Relaxed surfaces of La3Sn3Al (Cmcm)

Miller indices refer to the conventional cell with roughly a = 4.5 Å, b = 11.8 Å, c = 15.5 Å. A slab's termination, or an adsorbate's site, needn't be the most stable one. Unless it was free, the lattice is the bulk crystal's, which may come from another functional.

A (001) slab with AlLaSn4 beyond the crystal's formula (3 Al, 7 La and 10 Sn atoms), relaxed in r2SCAN:
20
Lattice="4.5863 0 0 2.2932 6.0117 0 0 0 35.6949" pbc="T T F"
Sn 4.586 3.731 7.518
Sn 2.293 2.049 8.801
La 2.293 5.616 9.687
Al 4.586 3.023 10.197
Sn 4.586 4.799 12.209
La 2.293 2.171 12.383
Sn 4.586 0.165 13.979
La 4.586 4.019 15.46
Sn 2.293 1.538 15.692
La 4.586 0.472 17.847
Al 2.293 3.231 17.847
Sn 2.293 1.538 20.003
La 4.586 4.019 20.235
Sn 4.586 0.165 21.716
La 2.293 2.171 23.312
Sn 4.586 4.799 23.486
Al 4.586 3.023 25.498
La 2.293 5.616 26.008
Sn 2.293 2.049 26.894
Sn 4.586 3.731 28.177

A (001) slab with Sn beyond the crystal's formula (2 Al, 6 La and 7 Sn atoms, net moment 1.2 μB), relaxed in r2SCAN:
15
Lattice="4.5863 0 0 2.2932 6.0117 0 0 0 31.1017" pbc="T T F"
Sn 4.586 0.16 8.254
Sn 2.293 1.465 9.428
La 4.586 3.927 9.374
Al 2.293 3.084 11.652
La 4.586 0.383 11.802
Sn 2.293 1.472 13.912
La 4.586 3.94 13.948
Sn 0 0 15.551
La 2.293 2.071 17.154
Sn 4.586 4.54 17.19
La 2.293 5.629 19.3
Al 4.586 2.928 19.45
La 2.293 2.085 21.728
Sn 4.586 4.547 21.674
Sn 2.293 5.851 22.848

A (001) slab (4 Al, 12 La and 12 Sn atoms, net moment 1.5 μB), relaxed in r2SCAN:
28
Lattice="6.4343 0 0 3.1651 8.5703 0 0 0 31.1017" pbc="T T F"
Sn 9.435 8.505 8.367
La 6.003 7.316 9.324
La 1.218 2.816 9.42
Sn 2.691 5.856 9.416
Sn 4.335 1.74 9.46
Al 2.787 1.014 11.648
Al 7.488 5.393 11.585
La 4.424 4.159 11.757
La 9.246 8.42 11.796
Sn 4.265 1.629 13.908
La 1.13 2.882 13.938
Sn 2.591 5.896 13.867
La 5.904 7.164 13.986
Sn 6.426 0 15.542
Sn 4.808 4.285 15.56
La 8.495 5.691 17.115
La 3.67 1.403 17.164
Sn 6.969 2.656 17.194
Sn 5.374 6.959 17.234
La 0.375 0.126 19.344
La 5.153 4.435 19.306
Al 2.012 3.271 19.454
Al 6.911 7.463 19.517
Sn 6.899 2.545 21.642
La 3.582 1.469 21.681
Sn 5.273 6.999 21.686
La 8.396 5.54 21.777
Sn 4.964 4.351 22.735

A (001) slab with Al2 beyond the crystal's formula (6 Al, 12 La and 12 Sn atoms, net moment 2 μB), relaxed in r2SCAN:
30
Lattice="4.5863 0 0 0 12.0235 0 0 0 31.1017" pbc="T T F"
Sn 2.293 6.195 8.187
Al 0 12.003 8.623
La 2.293 9.838 9.173
Sn 2.293 1.382 9.35
La 0 3.906 9.437
Sn 0 7.384 9.491
Al 2.293 3.04 11.634
Al 0 9.178 11.585
La 0 0.435 11.834
La 2.293 6.38 11.79
Sn 2.293 1.461 13.919
Sn 0 7.497 13.874
La 0 3.949 13.953
La 2.293 9.938 13.96
Sn 0 0 15.551
Sn 2.293 6.012 15.551
La 2.293 2.086 17.141
La 0 8.074 17.149
Sn 0 4.526 17.228
Sn 2.293 10.563 17.183
La 2.293 5.644 19.311
La 0 11.589 19.268
Al 0 2.846 19.516
Al 2.293 8.983 19.468
Sn 0 4.639 21.61
La 0 8.118 21.664
Sn 2.293 10.642 21.752
La 2.293 2.185 21.929
Al 0 0.021 22.479
Sn 2.293 5.828 22.914

A (001) slab with AlLaSn3 beyond the crystal's formula (6 Al, 16 La and 18 Sn atoms), relaxed in r2SCAN:
40
Lattice="6.4343 0 0 3.1651 8.5703 0 0 0 35.6949" pbc="T T F"
Sn 3.607 1.609 7.671
La 5.994 7.012 7.705
Sn 2.676 5.989 7.801
Sn 1.197 2.958 8.898
La 4.445 4.052 9.934
La 9.183 8.561 9.917
Al 2.737 0.868 10.136
Al 7.581 5.486 10.056
Sn 2.72 5.964 12.236
Sn 4.334 1.624 12.259
La 1.176 2.896 12.398
La 5.931 7.129 12.403
Sn 4.837 4.28 13.945
Sn 0.045 0.009 13.953
La 3.706 1.387 15.502
La 8.509 5.687 15.489
Sn 6.998 2.657 15.675
Sn 5.356 6.931 15.686
La 0.386 0.135 17.847
Al 2.128 3.256 17.847
La 5.191 4.411 17.847
Al 6.923 7.532 17.847
Sn 6.998 2.657 20.02
Sn 5.356 6.931 20.009
La 3.706 1.387 20.193
La 8.509 5.687 20.205
Sn 0.045 0.009 21.742
Sn 4.837 4.28 21.75
La 1.176 2.896 23.297
La 5.931 7.129 23.292
Sn 4.334 1.624 23.436
Sn 2.72 5.964 23.459
Al 2.737 0.868 25.559
Al 7.581 5.486 25.639
La 4.445 4.052 25.761
La 9.183 8.561 25.778
Sn 1.197 2.958 26.797
Sn 2.676 5.989 27.894
Sn 3.607 1.609 28.023
La 5.994 7.012 27.99

A (001) slab with Al3LaSn2 beyond the crystal's formula (5 Al, 7 La and 8 Sn atoms), relaxed in r2SCAN:
20
Lattice="4.5863 0 0 2.2932 6.0117 0 0 0 35.6949" pbc="T T F"
Sn 4.586 3.645 7.608
Al 2.293 2.248 8.955
La 2.293 5.701 9.678
Al 4.586 2.977 10.228
Sn 4.586 4.801 12.215
La 2.293 2.175 12.393
Sn 4.586 0.082 13.926
La 4.586 3.993 15.461
Sn 2.293 1.509 15.694
La 4.586 0.448 17.847
Al 2.293 3.194 17.847
Sn 2.293 1.509 20.001
La 4.586 3.993 20.234
Sn 4.586 0.082 21.769
La 2.293 2.175 23.302
Sn 4.586 4.801 23.48
Al 4.586 2.977 25.467
La 2.293 5.701 26.017
Al 2.293 2.248 26.739
Sn 4.586 3.645 28.087
